Relaxed structures from a DFT study of the reaction H* → H(g) (desorption of a radical) at a surface Ga atom on otherwise clean GaAs(111)A-2×2

They can include metastable forms and reference structures, such as a clean host or a free molecule. Learned potentials proposed many of the starting structures, and made any amorphous part.

A slab (As48Ga45H10), relaxed in r2SCAN+rVV10 with the first 33 atoms held:
103
Lattice="13.834 0 0 6.917 11.9806 0 0 0 27.5" pbc="T T F"
H 6.917 0 6
H 3.458 1.997 6
H 10.375 1.997 6
H 13.834 3.994 6
H 3.459 5.99 6
H 10.376 5.99 6
H 6.917 7.987 6
H 10.376 9.984 6
H 17.293 9.984 6
As 0 0 7.53
As 6.917 0 7.53
As 3.458 1.997 7.53
As 10.375 1.997 7.53
As 6.917 3.994 7.53
As 13.834 3.994 7.53
As 3.459 5.99 7.53
As 10.376 5.99 7.53
As 6.917 7.987 7.53
As 13.834 7.987 7.53
As 10.376 9.984 7.53
As 17.293 9.984 7.53
Ga 2.306 0 8.345
Ga 9.223 0 8.345
Ga 5.764 1.997 8.345
Ga 12.681 1.997 8.345
Ga 2.306 3.994 8.345
Ga 9.223 3.994 8.345
Ga 5.764 5.99 8.345
Ga 12.681 5.99 8.345
Ga 9.223 7.987 8.345
Ga 16.14 7.987 8.345
Ga 5.764 9.984 8.345
Ga 12.681 9.984 8.345
As 2.36 -0.001 10.795
As 9.223 0.002 10.766
As 5.738 1.95 10.796
As 12.657 2.04 10.79
As 2.308 3.994 10.767
As 9.278 3.992 10.795
As 12.655 5.942 10.791
As 5.738 6.033 10.794
As 9.223 7.985 10.766
As 16.195 7.988 10.795
As 5.738 9.936 10.792
As 12.655 10.029 10.793
Ga 1.144 1.981 11.563
Ga 8.06 2.013 11.575
Ga 4.631 3.991 11.574
Ga 8.061 5.971 11.568
Ga 14.978 6.006 11.563
Ga 11.549 7.986 11.564
Ga 8.06 9.998 11.564
Ga 14.979 9.969 11.564
Ga 18.465 11.979 11.563
Ga 11.531 3.992 11.722
Ga 4.614 7.985 11.72
Ga 11.53 11.978 11.722
As 11.507 0.018 14.009
As 1.159 2.01 14.015
As 8.084 1.988 14.025
As 4.609 3.991 14.026
As 8.082 5.995 14.017
As 14.994 5.979 14.016
As 11.505 7.968 14.011
As 8.073 9.969 14.015
As 14.993 10.001 14.018
As 11.535 3.988 14.133
As 4.614 7.986 14.139
As 11.529 11.975 14.14
Ga 13.825 0 14.793
Ga 6.933 3.992 14.836
Ga 13.826 7.99 14.791
Ga 6.942 0.008 14.931
Ga 3.444 2.018 14.923
Ga 13.857 3.997 14.929
Ga 3.446 5.967 14.925
Ga 10.358 5.989 14.948
Ga 6.945 7.979 14.927
Ga 10.363 9.95 14.915
Ga 17.285 10.018 14.912
Ga 10.362 1.995 14.962
As 6.939 3.984 17.303
As 13.838 7.994 17.291
As 6.917 11.975 17.291
As 7.191 0.002 17.417
As 10.233 1.781 17.391
As 3.298 2.212 17.408
As 14.136 3.988 17.409
As 17.14 5.748 17.409
As 10.239 6.145 17.381
As 7.209 7.956 17.411
Ga 16.309 8.006 17.433
As 10.225 9.682 17.399
Ga 5.694 9.827 17.436
Ga 12.577 10.141 17.44
As 17.167 10.253 17.399
Ga 9.387 11.944 17.427
Ga 5.674 1.882 17.463
Ga 12.569 2.165 17.453
Ga 12.593 5.849 17.459
Ga 5.674 6.103 17.462
Ga 9.331 3.975 18.132
H 9.212 3.981 19.689
